Relaxed point defects in MgB9N (R-3m)

Each is one defect in a periodic cell, named by the atoms that it adds and removes. Nearby atoms may have rearranged, and its site needn't be the most stable one. Unless it was free, the lattice is the bulk crystal's, which may come from another functional.

One interstitial Cu atom (B72CuMg8N8, net moment 0.1 μB), relaxed in r2SCAN with the lattice free:
89
Lattice="5.489 3.1691 -6.7161 0 6.3381 6.7161 0 0 20.1483" pbc="T T T"
B 5.474 4.194 -5.348
B 5.486 5.33 -4.08
B 4.222 3.927 -0.313
B 4.214 5.604 0.315
B 2.754 3.114 0.396
B 2.754 5.787 1.341
B 4.604 8.992 1.341
B 1.855 4.264 1.368
B 3.652 4.264 1.368
B 0.877 3.686 2.636
B 4.63 3.686 2.636
B 2.754 6.895 2.587
B 3.645 8.438 2.587
Mg 2.754 4.827 3.934
B 3.729 7.361 3.935
Mg 5.436 9.473 3.934
B 0.874 2.671 4.086
B 4.638 6.836 5.327
B 1.863 2.1 5.352
Cu 2.754 7.924 5.556
N 2.754 4.758 6.054
B 2.754 3.269 6.386
B 1.461 5.483 6.404
B 4.047 5.483 6.404
B 1.295 2.428 7.03
B 0.004 4.651 7.031
B 1.431 7.16 7.112
B 4.077 7.16 7.112
N 0.009 3.17 7.365
N 2.754 7.924 7.534
B 2.754 2.612 8.068
B 0.884 5.807 8.084
B 4.623 5.807 8.084
B 2.754 3.743 9.345
B 1.873 5.249 9.352
B 3.634 5.249 9.352
Mg 0.039 3.153 9.451
Mg 2.754 7.924 9.619
B 0.011 1.013 10.801
B 1.878 4.248 10.801
B 3.629 4.248 10.801
B 2.754 5.753 10.802
B 4.634 9.009 10.802
B 0.013 2.136 12.074
B 0.907 3.684 12.074
B 4.6 3.684 12.074
B 2.754 6.896 12.068
B 3.644 8.438 12.068
N 0.006 6.338 12.77
B 1.469 2.328 13.109
B 0.026 4.856 13.12
B 5.482 4.856 13.12
B 1.296 7.083 13.102
B 4.211 7.083 13.102
B 0.014 1.482 13.747
B 1.474 4.01 13.747
B 4.033 4.01 13.747
B 2.754 6.24 13.746
B 4.212 8.766 13.746
N 2.754 4.755 14.081
B 0.903 2.654 14.773
B 0.033 4.194 14.8
B 1.865 7.411 14.784
B 3.642 7.411 14.784
B 1.863 2.1 16.02
B 0.021 5.33 16.068
B 0.886 6.846 16.061
B 4.622 6.846 16.061
Mg 2.754 4.79 16.167
Mg 5.468 9.491 16.167
B 2.754 2.713 17.368
Mg 0.072 3.135 17.366
Mg 2.754 7.924 17.394
B 0.886 5.835 17.517
B 4.621 5.835 17.517
B 2.754 3.762 18.759
B 1.86 5.276 18.79
B 3.648 5.276 18.79
N 0.012 3.169 19.487
N 2.754 7.924 19.486
B 1.286 3.926 19.836
B 2.754 6.44 19.825
B 4.039 8.666 19.825
B 1.294 5.604 20.463
N 0.009 6.339 20.797
B 1.778 7.361 24.084
B 0.007 4.182 24.234
B 0.005 5.305 25.506
B 0.87 6.836 25.476
